Relaxed crystal structures

ScInSe2 (R-3m), relaxed in HSEsol:
{"group": "R-3m", "cell": {"a": 3.87, "c": 22.767}, "sites": [["Sc", "3a", 0, 0, 0], ["In", "3b", 0, 0, 0.5], ["Se", "6c", 0, 0, 0.2668]]}

MnSc7In8Se16 (C2/m), relaxed in HSEsol:
{"group": "C2/m", "cell": {"a": 13.449, "b": 15.535, "c": 8.673, "beta": 120.97}, "sites": [["Mn", "2a", 0, 0, 0], ["Sc", "2b", 0, 0.5, 0], ["Sc", "4g", 0, 0.2491, 0], ["Sc", "8j", 0.2498, 0.1246, 0.0002], ["In", "2c", 0, 0, 0.5], ["In", "2d", 0, 0.5, 0.5], ["In", "4h", 0, 0.2468, 0.5], ["In", "8j", 0.246, 0.1241, 0.4899], ["Se", "4i", 0.236, 0, 0.2033], ["Se", "4i", 0.2667, 0, 0.7992], ["Se", "8j", 0.0153, 0.3753, 0.7967], ["Se", "8j", 0.017, 0.1263, 0.7981], ["Se", "8j", 0.2341, 0.2496, 0.2026]]}

Sc7In8VSe16 (C2/m), relaxed in HSEsol:
{"group": "C2/m", "cell": {"a": 13.417, "b": 15.405, "c": 8.727, "beta": 120.99}, "sites": [["Sc", "2a", 0, 0, 0], ["Sc", "4g", 0, 0.2532, 0], ["Sc", "8j", 0.2498, 0.376, 0.0007], ["In", "2c", 0, 0, 0.5], ["In", "2d", 0, 0.5, 0.5], ["In", "4h", 0, 0.2528, 0.5], ["In", "8j", 0.2474, 0.375, 0.4908], ["V", "2b", 0, 0.5, 0], ["Se", "4i", 0.2342, 0, 0.2035], ["Se", "4i", 0.2682, 0, 0.7999], ["Se", "8j", 0.0157, 0.1261, 0.7984], ["Se", "8j", 0.0157, 0.3796, 0.8006], ["Se", "8j", 0.2337, 0.2505, 0.2008]]}

Sc7In8TiSe16 (C2/m), relaxed in HSEsol:
{"group": "C2/m", "cell": {"a": 13.32, "b": 15.51, "c": 8.761, "beta": 120.09}, "sites": [["Sc", "2a", 0, 0, 0], ["Sc", "4g", 0, 0.2511, 0], ["Sc", "8j", 0.2485, 0.3751, 0.9992], ["In", "2c", 0, 0, 0.5], ["In", "2d", 0, 0.5, 0.5], ["In", "4h", 0, 0.2524, 0.5], ["In", "8j", 0.2496, 0.3752, 0.4998], ["Ti", "2b", 0, 0.5, 0], ["Se", "4i", 0.2331, 0, 0.1998], ["Se", "4i", 0.2735, 0, 0.8046], ["Se", "8j", 0.0163, 0.3772, 0.8029], ["Se", "8j", 0.0179, 0.1251, 0.7999], ["Se", "8j", 0.2332, 0.2498, 0.2004]]}

LaSc7In8Se16 (C2/m), relaxed in HSEsol:
{"group": "C2/m", "cell": {"a": 13.627, "b": 15.686, "c": 8.859, "beta": 120.95}, "sites": [["La", "2a", 0, 0, 0], ["Sc", "2b", 0, 0.5, 0], ["Sc", "4g", 0, 0.2538, 0], ["Sc", "8j", 0.2475, 0.3734, 0.0029], ["In", "2c", 0, 0, 0.5], ["In", "2d", 0, 0.5, 0.5], ["In", "4h", 0, 0.2583, 0.5], ["In", "8j", 0.2453, 0.3743, 0.4892], ["Se", "4i", 0.2488, 0, 0.2026], ["Se", "4i", 0.2671, 0, 0.7992], ["Se", "8j", 0.0167, 0.3767, 0.8045], ["Se", "8j", 0.0204, 0.1359, 0.7892], ["Se", "8j", 0.2317, 0.2489, 0.1983]]}

BiSc7In8Se16 (C2/m), relaxed in HSEsol:
{"group": "C2/m", "cell": {"a": 13.569, "b": 15.65, "c": 8.819, "beta": 120.88}, "sites": [["Bi", "2a", 0, 0, 0], ["Sc", "2b", 0, 0.5, 0], ["Sc", "4g", 0, 0.2525, 0], ["Sc", "8j", 0.2479, 0.3738, 0.001], ["In", "2c", 0, 0, 0.5], ["In", "2d", 0, 0.5, 0.5], ["In", "4h", 0, 0.2547, 0.5], ["In", "8j", 0.2486, 0.375, 0.4946], ["Se", "4i", 0.2461, 0, 0.2052], ["Se", "4i", 0.2669, 0, 0.8009], ["Se", "8j", 0.0159, 0.3762, 0.8018], ["Se", "8j", 0.02, 0.1334, 0.7922], ["Se", "8j", 0.232, 0.2488, 0.1992]]}

LaSc7In8Se16 (C2/m), relaxed in r2SCAN:
{"group": "C2/m", "cell": {"a": 13.822, "b": 15.906, "c": 8.954, "beta": 121.07}, "sites": [["La", "2a", 0, 0, 0], ["Sc", "2b", 0, 0.5, 0], ["Sc", "4g", 0, 0.2537, 0], ["Sc", "8j", 0.2476, 0.3733, 0.002], ["In", "2c", 0, 0, 0.5], ["In", "2d", 0, 0.5, 0.5], ["In", "4h", 0, 0.2565, 0.5], ["In", "8j", 0.2426, 0.374, 0.4803], ["Se", "4i", 0.2484, 0, 0.2011], ["Se", "4i", 0.2676, 0, 0.8003], ["Se", "8j", 0.0165, 0.3767, 0.8051], ["Se", "8j", 0.0216, 0.1357, 0.7913], ["Se", "8j", 0.2312, 0.2493, 0.1972]]}

BiSc7In8Se16 (C2/m), relaxed in r2SCAN:
{"group": "C2/m", "cell": {"a": 13.757, "b": 15.868, "c": 8.906, "beta": 121}, "sites": [["Bi", "2a", 0, 0, 0], ["Sc", "2b", 0, 0.5, 0], ["Sc", "4g", 0, 0.2525, 0], ["Sc", "8j", 0.2479, 0.3738, 0.0006], ["In", "2c", 0, 0, 0.5], ["In", "2d", 0, 0.5, 0.5], ["In", "4h", 0, 0.254, 0.5], ["In", "8j", 0.2474, 0.3749, 0.4909], ["Se", "4i", 0.246, 0, 0.2045], ["Se", "4i", 0.2672, 0, 0.8016], ["Se", "8j", 0.0159, 0.3762, 0.8025], ["Se", "8j", 0.0206, 0.1333, 0.7932], ["Se", "8j", 0.2317, 0.249, 0.1983]]}

YSc7In8Se16 (C2/m), relaxed in HSEsol:
{"group": "C2/m", "cell": {"a": 13.506, "b": 15.582, "c": 8.835, "beta": 120.67}, "sites": [["Y", "2a", 0, 0, 0], ["Sc", "2b", 0, 0.5, 0], ["Sc", "4g", 0, 0.2518, 0], ["Sc", "8j", 0.2491, 0.3742, 0.0013], ["In", "2c", 0, 0, 0.5], ["In", "2d", 0, 0.5, 0.5], ["In", "4h", 0, 0.2546, 0.5], ["In", "8j", 0.2476, 0.3747, 0.4943], ["Se", "4i", 0.2412, 0, 0.2021], ["Se", "4i", 0.2668, 0, 0.8001], ["Se", "8j", 0.0169, 0.3759, 0.8027], ["Se", "8j", 0.0183, 0.1305, 0.7944], ["Se", "8j", 0.2325, 0.2495, 0.1988]]}

Sc7In8HfSe16 (C2/m), relaxed in HSEsol:
{"group": "C2/m", "cell": {"a": 13.269, "b": 15.273, "c": 9.04, "beta": 120.04}, "sites": [["Sc", "2a", 0, 0, 0], ["Sc", "4g", 0, 0.2496, 0], ["Sc", "8j", 0.2497, 0.1254, 0.9982], ["In", "2c", 0, 0, 0.5], ["In", "2d", 0, 0.5, 0.5], ["In", "4h", 0, 0.2502, 0.5], ["In", "8j", 0.2448, 0.1257, 0.4803], ["Hf", "2b", 0, 0.5, 0], ["Se", "4i", 0.2332, 0, 0.1942], ["Se", "4i", 0.2692, 0, 0.8038], ["Se", "8j", 0.0165, 0.1252, 0.8032], ["Se", "8j", 0.0164, 0.3767, 0.8061], ["Se", "8j", 0.2334, 0.2492, 0.1954]]}

Sc7In8AlSe16 (C2/m), relaxed in HSEsol:
{"group": "C2/m", "cell": {"a": 13.358, "b": 15.41, "c": 8.813, "beta": 120.37}, "sites": [["Sc", "2a", 0, 0, 0], ["Sc", "4g", 0, 0.2498, 0], ["Sc", "8j", 0.2492, 0.1249, 0.0001], ["In", "2c", 0, 0, 0.5], ["In", "2d", 0, 0.5, 0.5], ["In", "4h", 0, 0.256, 0.5], ["In", "8j", 0.2454, 0.3752, 0.4885], ["Al", "2b", 0, 0.5, 0], ["Se", "4i", 0.2325, 0, 0.1993], ["Se", "4i", 0.2754, 0, 0.8072], ["Se", "8j", 0.0161, 0.3806, 0.8099], ["Se", "8j", 0.0168, 0.1257, 0.7984], ["Se", "8j", 0.2338, 0.2498, 0.1996]]}
